Relaxed structures from a DFT study of these cases:
- an O vacancy with added F near the interface of amorphous Al2O3 on amorphous InGaZnO4
- an O vacancy near the interface of amorphous Al2O3 on amorphous InGaZnO4

They can include metastable forms and reference structures, such as a clean host or a free molecule. Learned potentials proposed many of the starting structures, and made any amorphous part.

A periodic cell (Al52FGa20In20O157Zn20, charge +1), relaxed in r2SCAN:
270
Lattice="11 0 0 0 11 0 0 0 25.6374" pbc="T T T"
O 7.534 9.524 0.196
O 0.354 9.953 0.207
Ga 8.335 3.867 0.336
In 2.591 3.939 0.48
Zn 6.883 0.284 0.652
Zn 3.562 0.547 0.685
O 5.729 7.206 0.707
In 9.433 9.299 0.862
Ga 5.669 5.304 1.086
In 3.595 7.528 1.069
O 1.378 7.741 1.137
O 5.796 3.229 1.167
O 9.013 5.461 1.239
In 0.019 6.136 1.17
O 3.818 5.407 1.296
O 3.063 2.202 1.644
O 9.091 2.769 1.611
Zn 0.003 2.894 1.643
O 3.36 9.797 1.566
O 0.387 0.972 1.728
Zn 1.49 9.662 1.846
O 0.956 4.461 2.186
O 5.798 0.287 2.334
O 8.833 10.594 2.438
Ga 5.797 2.123 2.573
F 9.647 7.815 2.606
O 6.348 5.504 2.886
Ga 10.39 0.292 3.106
Zn 8.356 5.621 3.078
O 4.277 7.683 3.093
Ga 2.839 2.035 3.443
Zn 8.874 2.808 3.533
O 0.451 9.748 3.522
In 4.292 9.862 3.462
O 0.955 6.707 3.637
O 7.175 2.046 3.794
O 4.592 2.673 3.899
Zn 4.954 4.676 4.027
Ga 1.3 4.854 3.988
O 2.924 0.345 4.097
Ga 10.833 8.067 4.09
In 7.382 10.901 4.121
Zn 2.834 7.106 4.243
O 9.377 4.463 4.332
In 6.029 7.294 4.289
O 1.614 2.989 4.386
O 6.048 9.354 4.418
O 10.108 1.44 4.5
O 3.158 5.195 4.561
O 7.964 6.824 4.92
O 2.922 8.805 5.121
Zn 1.673 10.262 5.084
Ga 5.665 2.391 5.537
O 6.169 4.186 5.544
O 8.779 10.036 5.461
Zn 0.076 2.962 5.685
O 6.539 0.85 5.917
O 0.82 4.922 5.895
O 10.649 8.12 5.858
In 8.27 4.927 6.019
O 5.058 6.807 6.117
In 2.748 4.039 6.397
In 9.742 0.532 6.52
O 4.085 2.311 6.591
In 8.634 8.218 6.609
O 0.809 10.745 6.739
Zn 0.257 6.504 6.824
In 3.856 8.27 6.937
O 9.643 2.63 7.011
Zn 2.679 0.936 7.163
O 1.433 2.537 7.195
O 4.092 10.38 7.307
Zn 5.621 5.393 7.402
O 9.357 6.28 7.4
O 1.724 7.658 7.622
In 6.31 10.808 7.67
O 7.38 4.424 7.837
O 6.985 8.784 7.768
Ga 0.781 9.272 7.896
O 3.966 4.504 8.017
O 8.394 0.391 8.157
In 8.05 2.542 8.538
O 6.035 1.867 8.63
Ga 4.377 2.717 8.566
O 10.079 9.022 8.605
In 0.216 3.048 8.844
O 4.168 8.309 9.043
O 3.296 1.162 9.127
Zn 8.483 5.51 9.071
Ga 3.838 10.199 9.225
O 5.901 6.108 9.283
O 1.918 9.749 9.346
O 10.921 1.084 9.487
Zn 2.231 7.586 9.591
O 9.409 3.806 9.656
In 6.282 8.146 9.665
O 5.672 10.379 9.79
O 1.682 3.9 10.014
In 9.322 10.939 10.027
Zn 1.609 0.498 10.127
Ga 9.966 7.9 10.139
O 8.288 7.081 10.232
O 4.52 3.421 10.38
Ga 4.682 5.286 10.375
O 0.459 6.904 10.361
Zn 6.073 1.252 10.55
O 8.026 1.521 10.585
O 3.186 6.409 10.778
Ga 2.867 3.003 11.201
O 9.751 9.369 11.3
In 1.189 5.325 11.608
O 2.15 1.399 11.69
In 9.156 2.852 11.753
O 3.377 9.376 11.804
O 5.425 5.937 12.034
Zn 7.517 6.303 11.994
Ga 4.215 7.519 11.977
O 5.888 8.494 11.957
O 5.193 1.228 12.232
O 10.938 3.676 12.262
O 8.105 4.555 12.396
Zn 4.982 10.334 12.411
O 2.832 4.235 12.537
O 10.096 1.054 12.731
Ga 0.913 1.274 13.031
Ga 9.795 8.959 13.11
O 8.299 7.771 13.218
Ga 2.281 9.134 13.309
Zn 4.338 4.899 13.449
O 0.542 8.289 13.402
O 3.248 7.379 13.505
O 0.584 5.622 13.642
Ga 5.921 2.045 13.674
O 7.78 2.194 13.734
Ga 6.688 8.457 13.77
O 1.523 10.764 13.895
O 5.866 3.846 14.017
Al 0.052 4.005 14.057
Al 7.737 4.078 14.056
O 6.245 10.212 14.059
O 0.968 2.513 14.338
Al 0.65 7.002 14.642
O 9.491 9.955 14.603
In 9.306 1.087 14.778
O 9.426 3.808 14.839
O 7.465 5.603 15.034
O 3.127 9.266 15.093
O 5.738 7.632 15.222
O 4.127 5.724 15.339
Al 3.647 7.538 15.321
O 5.315 1.47 15.367
O 10.212 7.261 15.609
Al 1.953 10.467 15.631
O 1.977 6.804 15.742
Al 6.183 10.952 15.665
O 3.072 3.426 15.822
Al 5.828 5.721 15.828
Al 8.649 6.514 16.042
Al 1.41 2.54 16.079
O 0.663 4.285 16.08
Al 2.451 5.074 16.078
Al 9.839 8.999 16.076
O 7.825 0.337 16.214
O 2.256 1.02 16.306
Al 4.6 2.787 16.402
O 8.191 8.267 16.36
O 0.484 9.689 16.365
O 10.532 1.889 16.481
Al 9.82 3.594 16.664
O 5.747 4.128 16.771
O 5.538 9.776 16.797
Al 6.519 8.244 16.934
O 8.075 2.832 17.24
O 8.931 5.169 17.192
O 3.963 7.692 17.288
O 6.648 6.416 17.37
Al 7.281 4.347 17.621
O 2.741 10.195 17.713
Al 7.902 1.175 17.77
Al 4.197 9.336 17.849
O 4.307 1.966 17.926
O 2.522 5.235 17.851
Al 2.646 1.083 18.141
O 1.543 2.602 18.06
Al 0.997 9.612 18.075
Al 2.735 6.901 18.324
O 10.321 3.538 18.501
O 10.186 9.121 18.54
O 6.491 0.559 18.648
Al 10.886 1.81 18.631
Al 1.156 4.328 18.633
O 1.379 7.978 18.567
O 6.745 8.527 18.718
O 0.868 0.226 18.836
O 9.32 0.837 18.761
O 0.125 5.774 18.897
Al 7.208 6.814 19.145
Al 9.46 5.075 19.204
O 7.471 4.768 19.333
O 8.947 6.863 19.326
Al 10.698 7.468 19.266
Al 5.131 1.55 19.469
O 4.558 9.374 19.64
Al 9.483 10.322 19.65
Al 6.388 10.001 19.787
O 3.342 0.932 19.89
O 3.467 6.764 19.935
O 1.882 4.263 20.341
O 5.965 6.419 20.363
O 0.446 1.937 20.45
O 6.009 2.83 20.467
O 7.999 10.191 20.516
Al 0.975 0.224 20.716
Al 4.849 7.791 20.735
Al 6.172 4.654 20.79
O 5.576 0.384 20.881
O 9.763 4.752 20.944
O 2.08 9.789 20.867
Al 3.767 10.516 20.932
Al 2.956 5.497 21.045
O 0.107 7.513 21
O 10.449 10.386 21.085
Al 1.301 3.023 21.47
O 6.195 8.805 21.482
O 4.39 4.61 21.637
Al 6.612 1.681 21.828
Al 0.054 5.818 21.795
Al 1.673 8.189 21.763
O 3.614 8.22 22.015
O 1.82 6.288 22.147
Al 7.594 9.637 22.14
O 8.288 2.365 22.289
O 7.206 4.874 22.321
Al 8.892 4.207 22.392
O 2.699 2.489 22.5
O 0.994 0.495 22.55
O 0.405 3.973 22.631
O 3.869 10.945 22.748
Al 4.158 3.4 22.908
Al 10.618 10.261 22.867
O 6.985 0.118 23.015
O 9.067 9.114 23.014
O 5.628 2.432 23.132
O 9.818 5.971 23.114
Al 2.483 0.882 23.293
O 0.765 8.864 23.277
Al 4.149 7.895 23.636
Al 6.61 5.776 23.729
O 5.045 6.435 23.68
Al 5.345 10.819 23.728
Al 9.293 7.492 23.767
Al 8.707 1.755 23.917
O 10 0.551 24.237
O 7.597 7.193 24.203
O 9.32 3.59 24.261
Al 0.114 3.97 24.327
O 5.343 9.122 24.261
O 4.082 3.507 24.679
O 2.831 8.037 24.77
O 2.181 0.587 24.961
Al 5.711 2.634 25.022
Al 1.069 8.406 25.002
O 5.181 0.816 25.209
O 7.493 1.968 25.206
O 6.761 4.671 25.161
O 1.015 5.182 25.206
Al 6.546 8.223 25.207
O 10.25 7.715 25.268
O 0.615 2.62 25.35
Al 0.482 0.792 25.486

A periodic cell (Al52FGa20In20O157Zn20, charge +1), relaxed in HSE06:
270
Lattice="11 0 0 0 11 0 0 0 25.6374" pbc="T T T"
O 7.536 9.495 0.18
O 0.336 9.929 0.19
Ga 8.345 3.858 0.315
In 2.609 3.926 0.467
Zn 6.86 0.247 0.621
Zn 3.555 0.537 0.667
O 5.721 7.202 0.681
In 9.425 9.27 0.845
In 3.596 7.521 1.047
Ga 5.666 5.302 1.066
In 0.031 6.104 1.129
O 1.373 7.713 1.11
O 5.789 3.212 1.153
O 9.033 5.449 1.211
O 3.819 5.405 1.261
O 3.044 2.195 1.635
O 9.094 2.785 1.609
Zn 0.01 2.874 1.612
O 3.351 9.782 1.552
O 0.371 0.946 1.702
Zn 1.481 9.644 1.817
O 0.951 4.451 2.18
O 5.779 0.275 2.297
O 8.844 10.544 2.436
Ga 5.808 2.099 2.554
F 9.662 7.788 2.6
O 6.34 5.508 2.866
Zn 8.347 5.591 3.039
Ga 10.392 0.266 3.087
O 4.28 7.68 3.068
Ga 2.85 2.019 3.436
In 4.293 9.856 3.43
Zn 8.879 2.778 3.535
O 0.462 9.731 3.507
O 0.991 6.696 3.636
O 7.185 1.993 3.765
O 4.607 2.644 3.883
Zn 4.973 4.644 4.019
Ga 1.33 4.841 3.974
O 2.932 0.326 4.078
Ga 10.858 8.045 4.061
In 7.386 10.88 4.112
Zn 2.858 7.09 4.234
O 9.324 4.455 4.326
In 6.014 7.295 4.275
O 1.632 2.979 4.38
O 6.048 9.348 4.362
O 10.124 1.415 4.481
O 3.179 5.173 4.557
O 7.926 6.828 4.925
O 2.94 8.787 5.117
Zn 1.683 10.234 5.072
Ga 5.662 2.366 5.532
O 6.179 4.154 5.528
O 8.764 10.036 5.466
Zn 0.097 2.96 5.696
O 10.625 8.105 5.818
O 6.542 0.833 5.91
O 0.841 4.918 5.876
In 8.24 4.946 5.998
O 5.066 6.816 6.111
In 2.759 4.024 6.388
In 9.752 0.514 6.499
O 4.096 2.302 6.588
In 8.621 8.198 6.562
O 0.817 10.73 6.732
Zn 0.26 6.51 6.795
In 3.86 8.271 6.926
O 9.676 2.583 7.013
Zn 2.698 0.942 7.171
O 1.451 2.546 7.208
O 4.122 10.374 7.286
Zn 5.62 5.397 7.415
O 9.355 6.285 7.368
O 1.721 7.673 7.623
In 6.35 10.802 7.663
O 7.4 4.419 7.818
O 7.027 8.785 7.774
Ga 0.807 9.291 7.927
O 3.977 4.483 7.99
O 8.421 0.392 8.149
In 8.077 2.538 8.527
O 6.068 1.872 8.639
Ga 4.406 2.715 8.571
O 10.123 9.046 8.656
In 0.236 3.015 8.86
Zn 8.524 5.502 9.045
O 4.193 8.31 9.014
O 3.33 1.157 9.123
Ga 3.877 10.2 9.185
O 5.907 6.106 9.295
O 1.969 9.756 9.351
O 10.969 1.069 9.532
O 9.429 3.784 9.636
Zn 2.25 7.584 9.591
In 6.291 8.134 9.648
O 5.7 10.364 9.76
O 1.669 3.903 10.028
In 9.364 10.916 9.995
Zn 1.663 0.489 10.167
O 8.315 7.064 10.229
Ga 9.981 7.903 10.166
O 4.511 3.437 10.373
Ga 4.702 5.294 10.409
O 0.476 6.912 10.394
Zn 6.134 1.212 10.55
O 8.085 1.497 10.582
O 3.22 6.432 10.782
Ga 2.866 3.025 11.202
O 9.746 9.372 11.321
In 1.188 5.327 11.623
O 2.169 1.422 11.721
In 9.171 2.833 11.77
O 3.378 9.37 11.859
Zn 7.541 6.282 11.996
Ga 4.224 7.526 12
O 5.89 8.492 11.958
O 5.442 5.939 12.053
O 5.256 1.214 12.235
O 10.928 3.699 12.265
O 8.109 4.525 12.405
Zn 4.976 10.334 12.448
O 2.847 4.267 12.521
O 10.128 1.085 12.797
Ga 0.948 1.274 13.078
Ga 9.794 8.944 13.126
O 8.296 7.764 13.222
Ga 2.283 9.116 13.349
O 0.542 8.279 13.435
Zn 4.35 4.9 13.464
O 3.263 7.364 13.53
Ga 5.942 2.038 13.691
O 0.6 5.615 13.663
O 7.795 2.187 13.766
Ga 6.686 8.443 13.774
O 1.539 10.757 13.928
O 5.876 3.837 14.03
Al 0.052 4.002 14.052
Al 7.751 4.065 14.07
O 6.243 10.191 14.082
O 1.011 2.549 14.347
O 9.49 9.942 14.616
Al 0.653 6.986 14.668
In 9.308 1.07 14.8
O 9.443 3.819 14.852
O 7.474 5.585 15.05
O 3.121 9.242 15.12
O 5.75 7.614 15.231
Al 3.651 7.517 15.34
O 5.322 1.458 15.375
O 4.136 5.709 15.361
O 10.207 7.243 15.623
Al 1.958 10.449 15.667
Al 6.186 10.94 15.68
O 3.083 3.417 15.847
Al 5.837 5.699 15.837
O 1.982 6.784 15.763
Al 1.415 2.538 16.095
O 0.675 4.276 16.135
Al 2.46 5.059 16.102
Al 8.643 6.5 16.067
Al 9.84 8.979 16.077
O 7.825 0.331 16.223
O 2.253 1.013 16.319
Al 4.608 2.772 16.416
O 8.196 8.254 16.379
O 0.479 9.67 16.38
O 10.536 1.881 16.467
Al 9.836 3.585 16.671
O 5.758 4.11 16.783
O 5.542 9.761 16.806
Al 6.518 8.225 16.938
O 8.087 2.82 17.25
O 8.938 5.152 17.208
O 3.968 7.678 17.297
O 6.663 6.398 17.372
Al 7.292 4.331 17.626
O 2.736 10.178 17.705
Al 7.908 1.165 17.777
Al 4.196 9.323 17.847
O 4.31 1.946 17.932
O 2.531 5.224 17.87
Al 2.647 1.07 18.146
O 1.544 2.584 18.072
Al 0.993 9.593 18.087
Al 2.736 6.89 18.329
O 10.327 3.523 18.509
Al 10.894 1.798 18.642
Al 1.15 4.317 18.62
O 1.381 7.962 18.578
O 10.193 9.102 18.555
O 6.498 0.548 18.653
O 6.73 8.501 18.723
O 0.871 0.209 18.841
O 9.331 0.823 18.757
O 0.124 5.761 18.904
Al 7.21 6.792 19.149
Al 9.462 5.063 19.204
O 7.467 4.755 19.336
O 8.946 6.847 19.328
Al 10.697 7.451 19.273
Al 5.133 1.528 19.471
O 4.554 9.364 19.635
Al 9.49 10.311 19.648
Al 6.387 9.983 19.786
O 3.347 0.909 19.887
O 3.477 6.75 19.934
O 1.882 4.253 20.335
O 5.969 6.404 20.37
O 0.453 1.918 20.453
O 6.004 2.816 20.466
O 8.002 10.173 20.502
Al 0.974 0.206 20.719
Al 4.854 7.779 20.726
Al 6.17 4.639 20.791
O 5.58 0.371 20.88
O 9.76 4.736 20.942
O 2.076 9.771 20.864
Al 3.762 10.493 20.925
Al 2.958 5.484 21.037
O 0.103 7.494 21.003
O 10.446 10.377 21.085
Al 1.308 3.012 21.458
O 6.195 8.803 21.467
O 4.387 4.593 21.637
Al 6.613 1.672 21.817
Al 0.057 5.797 21.786
Al 1.67 8.171 21.755
O 3.615 8.212 22.003
O 1.822 6.277 22.134
Al 7.597 9.629 22.126
O 8.283 2.357 22.279
O 7.202 4.857 22.322
Al 8.889 4.197 22.387
O 0.991 0.472 22.547
O 2.696 2.47 22.496
O 0.412 3.962 22.616
O 3.864 10.933 22.734
Al 4.159 3.375 22.897
Al 10.615 10.242 22.861
O 6.995 0.11 23.002
O 9.065 9.097 22.999
O 5.623 2.406 23.124
O 9.821 5.951 23.104
Al 2.478 0.863 23.283
O 0.76 8.844 23.267
Al 4.15 7.896 23.622
Al 6.61 5.765 23.723
O 5.057 6.444 23.673
Al 9.297 7.476 23.747
Al 5.348 10.818 23.696
Al 8.697 1.736 23.901
O 9.99 0.532 24.217
O 9.321 3.573 24.245
O 7.602 7.18 24.183
O 5.347 9.123 24.238
Al 0.117 3.936 24.307
O 4.087 3.489 24.665
O 2.833 8.031 24.758
O 2.171 0.562 24.947
Al 5.711 2.612 25.012
Al 1.065 8.392 24.988
O 5.176 0.799 25.185
O 7.492 1.955 25.192
O 6.766 4.67 25.162
O 1.028 5.131 25.196
Al 6.541 8.207 25.175
O 0.602 2.587 25.326
O 10.248 7.698 25.25
Al 0.47 0.768 25.463

A periodic cell (Al52FGa20In20O157Zn20, charge +1), relaxed in HSE06:
270
Lattice="11 0 0 0 11 0 0 0 25.6374" pbc="T T T"
Ga 8.211 3.563 0.019
O 7.614 9.392 0.131
O 0.243 9.833 0.275
In 2.681 3.957 0.491
Zn 3.449 0.497 0.679
O 5.742 7.241 0.692
Zn 6.747 10.931 0.764
O 5.808 3.116 1.089
Ga 5.769 5.365 1.112
In 0.085 6.077 1.133
In 3.622 7.531 1.07
O 1.426 7.668 1.124
In 9.358 8.794 1.062
O 3.909 5.402 1.268
Zn 0.032 2.922 1.492
O 9.192 3.635 1.524
O 0.126 1.005 1.629
O 2.962 2.195 1.629
O 3.312 9.765 1.592
O 9.232 6.756 1.673
Zn 1.435 9.545 1.841
O 0.986 4.478 2.221
O 5.686 0.216 2.339
O 8.804 10.39 2.416
Ga 5.867 2.05 2.53
O 6.418 5.536 2.905
Ga 10.311 0.221 3.046
O 4.29 7.686 3.104
Zn 8.506 5.995 3.286
O 7.428 1.85 3.432
Zn 8.905 2.971 3.412
Ga 2.869 2.089 3.451
In 4.279 9.854 3.472
O 0.508 9.805 3.561
F 9.345 8.096 3.744
O 4.677 2.642 3.849
O 1.018 6.787 3.758
Zn 5.046 4.642 4.026
Ga 1.355 4.903 3.999
O 2.996 0.4 4.077
In 7.426 10.824 4.101
O 9.382 4.555 4.336
Zn 2.91 7.105 4.318
O 10.119 1.442 4.401
In 5.985 7.29 4.358
Ga 0.026 8.174 4.363
O 6.046 9.337 4.414
O 1.664 3.025 4.451
O 3.225 5.172 4.552
Zn 1.735 10.409 5.084
O 7.775 6.717 5.204
O 2.89 8.849 5.151
Ga 5.522 2.351 5.606
O 6.187 4.069 5.557
O 8.725 10.062 5.569
Zn 0.033 3.099 5.706
O 6.524 0.877 5.812
O 0.866 4.998 5.893
In 8.277 4.777 6.077
O 4.957 6.826 6.152
O 10.779 8.302 6.154
In 9.707 0.651 6.397
In 2.731 4.066 6.409
O 3.956 2.283 6.602
In 8.628 8.176 6.596
O 0.831 10.859 6.746
O 9.405 2.763 6.77
Zn 0.303 6.507 6.944
In 3.825 8.322 6.977
Zn 2.497 1.026 7.274
O 1.296 2.677 7.284
O 4.197 10.406 7.281
O 9.414 6.274 7.408
Zn 5.616 5.466 7.452
In 6.381 10.827 7.599
O 1.781 7.663 7.699
O 7.07 8.832 7.828
Ga 0.741 9.263 7.795
O 7.347 4.489 7.909
O 3.991 4.483 7.987
O 8.46 0.491 8.105
In 8.062 2.588 8.522
O 6.055 1.887 8.581
Ga 4.397 2.738 8.589
O 10.138 9.119 8.752
O 3.299 1.211 9.131
In 0.294 3.114 9.055
Zn 8.531 5.562 9.069
O 4.196 8.379 9.072
Ga 3.893 10.271 9.152
O 5.885 6.186 9.326
O 1.958 9.819 9.257
O 9.427 3.811 9.621
O 10.969 1.165 9.652
Zn 2.266 7.712 9.659
In 6.287 8.207 9.683
O 5.709 10.424 9.765
In 9.387 10.921 9.939
O 1.792 3.992 10.08
Zn 1.651 0.457 10.214
Ga 10.002 7.957 10.243
O 8.34 7.099 10.272
O 4.563 3.463 10.392
Ga 4.718 5.328 10.432
Zn 6.145 1.232 10.534
O 0.509 6.98 10.46
O 8.089 1.501 10.567
O 3.227 6.466 10.811
Ga 2.932 3.037 11.251
O 9.746 9.434 11.383
O 2.178 1.45 11.737
In 1.295 5.412 11.661
In 9.161 2.819 11.768
O 3.361 9.386 11.868
Zn 7.567 6.296 12.009
Ga 4.239 7.555 12.017
O 5.891 8.532 11.969
O 5.465 5.971 12.077
O 5.261 1.246 12.228
O 10.93 3.754 12.159
O 8.13 4.53 12.415
Zn 4.972 10.364 12.434
O 2.89 4.278 12.567
O 10.152 1.156 12.855
Ga 0.976 1.315 13.115
O 8.304 7.777 13.248
Ga 9.799 8.965 13.178
Ga 2.278 9.12 13.358
Zn 4.391 4.933 13.486
O 3.266 7.367 13.537
O 0.548 8.278 13.466
Ga 5.959 2.051 13.69
O 0.63 5.609 13.704
O 7.814 2.204 13.789
Ga 6.695 8.466 13.782
Al 0.003 4.008 13.916
O 1.544 10.777 13.927
O 5.898 3.847 14.037
Al 7.766 4.08 14.082
O 6.247 10.214 14.076
O 1.024 2.648 14.348
Al 0.66 6.992 14.707
O 9.507 9.937 14.684
In 9.309 1.055 14.828
O 9.483 3.878 14.849
O 7.481 5.596 15.058
O 3.142 9.258 15.11
O 5.753 7.632 15.232
Al 3.67 7.534 15.345
O 5.321 1.467 15.364
O 4.154 5.725 15.373
O 10.226 7.243 15.673
Al 1.979 10.463 15.657
Al 6.182 10.95 15.675
O 3.089 3.43 15.847
O 2.004 6.792 15.783
Al 5.85 5.708 15.851
Al 1.415 2.559 16.107
Al 2.499 5.075 16.127
Al 8.654 6.502 16.075
O 7.812 0.331 16.232
Al 9.859 8.978 16.175
O 2.261 1.03 16.296
O 10.543 1.891 16.43
Al 4.612 2.78 16.404
O 0.717 4.285 16.377
O 8.194 8.245 16.388
O 0.527 9.664 16.363
Al 9.856 3.593 16.676
O 5.761 4.112 16.782
O 5.555 9.774 16.81
Al 6.519 8.228 16.941
O 8.082 2.813 17.236
O 8.928 5.146 17.214
O 3.989 7.699 17.303
O 6.652 6.403 17.381
Al 7.292 4.32 17.627
O 2.762 10.196 17.695
Al 7.904 1.166 17.778
O 4.314 1.939 17.912
O 2.609 5.234 17.891
Al 4.218 9.339 17.855
Al 2.657 1.069 18.13
O 1.551 2.547 18.092
Al 1.03 9.588 18.062
Al 2.765 6.901 18.334
O 10.17 9.076 18.437
O 10.303 3.49 18.508
Al 1.137 4.325 18.486
O 1.394 7.961 18.562
O 6.496 0.551 18.67
O 9.336 0.802 18.731
Al 10.901 1.791 18.666
O 6.734 8.5 18.728
O 0.868 0.184 18.83
O 0.112 5.751 18.844
Al 7.215 6.787 19.147
Al 9.467 5.039 19.198
Al 10.707 7.429 19.233
O 7.451 4.755 19.334
O 8.951 6.835 19.34
Al 5.117 1.519 19.45
O 4.571 9.379 19.643
Al 9.499 10.276 19.591
Al 6.398 9.983 19.79
O 3.381 0.892 19.875
O 3.491 6.76 19.944
O 1.856 4.26 20.29
O 5.956 2.842 20.42
O 5.979 6.414 20.385
O 0.448 1.886 20.453
O 8.023 10.151 20.479
Al 0.975 0.176 20.7
Al 4.857 7.78 20.73
Al 6.157 4.653 20.778
O 2.094 9.752 20.832
O 5.619 0.383 20.918
O 9.775 4.647 20.907
O 0.15 7.465 20.948
Al 3.754 10.479 20.935
Al 2.951 5.461 21.008
O 10.468 10.302 21.017
Al 1.305 3.013 21.419
O 6.197 8.813 21.463
O 4.375 4.569 21.64
Al 6.572 1.744 21.728
Al 0.086 5.754 21.735
Al 1.694 8.146 21.734
O 3.635 8.218 22.007
O 1.848 6.268 22.124
Al 7.642 9.553 22.085
O 8.23 2.263 22.255
O 7.177 4.791 22.314
Al 8.899 4.186 22.385
O 0.978 0.428 22.511
O 2.678 2.424 22.471
O 0.468 3.982 22.6
O 3.853 10.921 22.741
Al 10.635 10.165 22.802
Al 4.135 3.324 22.877
O 9.105 9.02 22.899
O 9.796 5.959 22.954
O 7.1 0.026 23.086
O 5.583 2.296 23.118
O 0.823 8.844 23.234
Al 2.432 0.825 23.294
Al 4.147 7.867 23.627
Al 8.425 1.23 23.707
Al 6.633 5.741 23.709
O 5.084 6.433 23.685
Al 9.34 7.437 23.681
Al 5.353 10.778 23.671
O 9.923 0.367 24.107
O 7.636 7.153 24.129
O 9.301 3.745 24.151
O 5.366 9.092 24.207
Al 0.087 3.864 24.273
O 4.07 3.401 24.65
O 2.845 8.011 24.768
O 2.079 0.481 24.951
Al 5.62 2.454 25.022
Al 1.061 8.38 24.974
O 7.504 1.888 25.115
O 10.38 7.59 25.099
Al 6.565 8.157 25.118
O 5.17 0.682 25.215
O 0.44 2.458 25.229
O 6.82 4.757 25.217
O 1.028 4.997 25.24
Al 0.326 0.653 25.439
